Relaxed crystal structures

Tb2Co2Al (Immm), relaxed in r2SCAN:
{"group": "Immm", "cell": {"a": 4.12, "b": 5.332, "c": 8.542}, "sites": [["Tb", "4i", 0, 0, 0.2951], ["Co", "4g", 0, 0.2876, 0], ["Al", "2b", 0, 0.5, 0.5]]}

Er2Ni2Al (Immm), relaxed in r2SCAN:
{"group": "Immm", "cell": {"a": 4.136, "b": 5.323, "c": 8.169}, "sites": [["Er", "4i", 0, 0, 0.2977], ["Ni", "4g", 0, 0.2668, 0], ["Al", "2b", 0, 0.5, 0.5]]}

Nd2Co2Al (Immm), relaxed in r2SCAN:
{"group": "Immm", "cell": {"a": 4.292, "b": 5.156, "c": 9.284}, "sites": [["Nd", "4i", 0, 0, 0.3068], ["Co", "4g", 0, 0.2667, 0], ["Al", "2b", 0, 0.5, 0.5]]}

Pr2Ni2Sn (Immm), relaxed in r2SCAN:
{"group": "Immm", "cell": {"a": 4.351, "b": 5.735, "c": 8.731}, "sites": [["Pr", "4i", 0, 0, 0.2983], ["Ni", "4g", 0, 0.2895, 0], ["Sn", "2b", 0, 0.5, 0.5]]}

Y2Ni2Ga (Immm), relaxed in r2SCAN:
{"group": "Immm", "cell": {"a": 4.169, "b": 5.329, "c": 8.262}, "sites": [["Y", "4i", 0, 0, 0.2982], ["Ni", "4g", 0, 0.2676, 0], ["Ga", "2b", 0, 0.5, 0.5]]}

Ho2AlSi2 (Immm), relaxed in r2SCAN:
{"group": "Immm", "cell": {"a": 4.053, "b": 5.665, "c": 8.663}, "sites": [["Ho", "4i", 0, 0, 0.2894], ["Al", "2b", 0, 0.5, 0.5], ["Si", "4g", 0, 0.2898, 0]]}
